Relaxed point defects in CoGa2 (P4/mmm)

Each is one defect in a periodic cell, named by the atoms that it adds and removes. Nearby atoms may have rearranged, and its site needn't be the most stable one. Unless it was free, the lattice is the bulk crystal's, which may come from another functional.

Ir in place of one Co atom (Co15Ga32Ir, net moment 0.1 μB), relaxed in r2SCAN:
48
Lattice="0 8.1705 -5.2513 8.1705 0 -5.2513 0 -8.1705 -5.2513" pbc="T T T"
Ga 6.076 0 -14.395
Ga 6.125 -4.08 -11.814
Ga 4.091 -2.046 -11.814
Ga 6.129 0 -11.804
Ga 4.091 2.046 -11.814
Ga 6.125 4.08 -11.814
Co 4.098 0 -10.503
Ga 6.125 -4.08 -9.191
Ga 4.091 -2.046 -9.191
Ga 6.129 0 -9.201
Ga 4.091 2.046 -9.191
Ga 6.125 4.08 -9.191
Ga 0 -2.094 -9.144
Ga 2.094 0 -9.144
Ga 0 2.094 -9.144
Co 4.085 -4.085 -7.877
Co 4.085 0 -7.877
Co 4.085 4.085 -7.877
Co 0 0 -7.832
Ga 2.046 -4.08 -6.563
Ga 0 -2.042 -6.553
Ga 4.08 -2.046 -6.563
Ga 2.042 0 -6.553
Ga 6.076 0 -6.61
Ga 0 2.042 -6.553
Ga 4.08 2.046 -6.563
Ga 2.046 4.08 -6.563
Co 0 -4.072 -5.251
Co 4.085 -4.085 -5.251
Co 0 0 -5.251
Co 4.072 0 -5.251
Co 0 4.072 -5.251
Co 4.085 4.085 -5.251
Ga 2.046 -4.08 -3.94
Ga 0 -2.042 -3.95
Ga 4.08 -2.046 -3.94
Ga 2.042 0 -3.95
Ga 0 2.042 -3.95
Ga 4.08 2.046 -3.94
Ga 2.046 4.08 -3.94
Co 0 0 -2.671
Co 0 -4.085 -2.626
Co 4.085 0 -2.626
Co 0 4.085 -2.626
Ga 0 -2.094 -1.359
Ga 2.094 0 -1.359
Ga 0 2.094 -1.359
Ir 0 0 0

Ir in place of one Ga atom (Co16Ga31Ir), relaxed in r2SCAN:
48
Lattice="0 8.1705 -5.2513 8.1705 0 -5.2513 0 -8.1705 -5.2513" pbc="T T T"
Ga 6.128 -4 -11.801
Ga 4.088 -2.039 -11.814
Ga 6.129 -0.079 -11.826
Ga 4.092 2.046 -11.813
Co 4.086 -4.077 -10.499
Co 4.095 -0.002 -10.499
Co 4.095 4.094 -10.499
Ga 6.194 -7.774 -9.188
Ga 6.192 -4.474 -9.188
Ga 4.093 -2.04 -9.188
Ga 6.136 0.058 -9.188
Ga 1.988 0.392 -9.188
Ir 0.006 2.046 -9.188
Ga 4.124 2.046 -9.188
Ga 1.987 3.7 -9.188
Ga 6.136 4.033 -9.188
Ga 4.093 6.132 -9.188
Co 4.086 -4.076 -7.877
Co 4.095 -0.002 -7.877
Co 4.095 4.095 -7.877
Co 4.087 8.169 -7.877
Co 0.006 -0.131 -7.844
Ga 0.004 2.045 -6.686
Ga 2.053 -4.001 -6.55
Ga 6.128 -4 -6.574
Ga 0.007 -2.04 -6.562
Ga 4.087 -2.039 -6.562
Ga 2.052 -0.079 -6.574
Ga 4.092 2.046 -6.562
Ga 2.052 4.17 -6.574
Ga 0.005 6.13 -6.563
Ga 2.053 8.091 -6.551
Ga 6.129 -0.079 -6.55
Ga 0.004 -6.126 -6.44
Co 0.005 -3.95 -5.28
Co 0.006 8.04 -5.28
Co 4.087 -0.002 -5.248
Co 0.005 0.052 -5.249
Co 0.005 4.038 -5.249
Ga 0.003 -2.004 -3.936
Ga 2.045 0.057 -3.937
Ga 0.006 2.045 -3.937
Ga 4.053 2.046 -3.936
Ga 2.045 4.032 -3.937
Ga 0.004 6.095 -3.937
Co 0.005 -3.951 -2.593
Co 0.005 0.052 -2.624
Co 0.005 4.038 -2.624
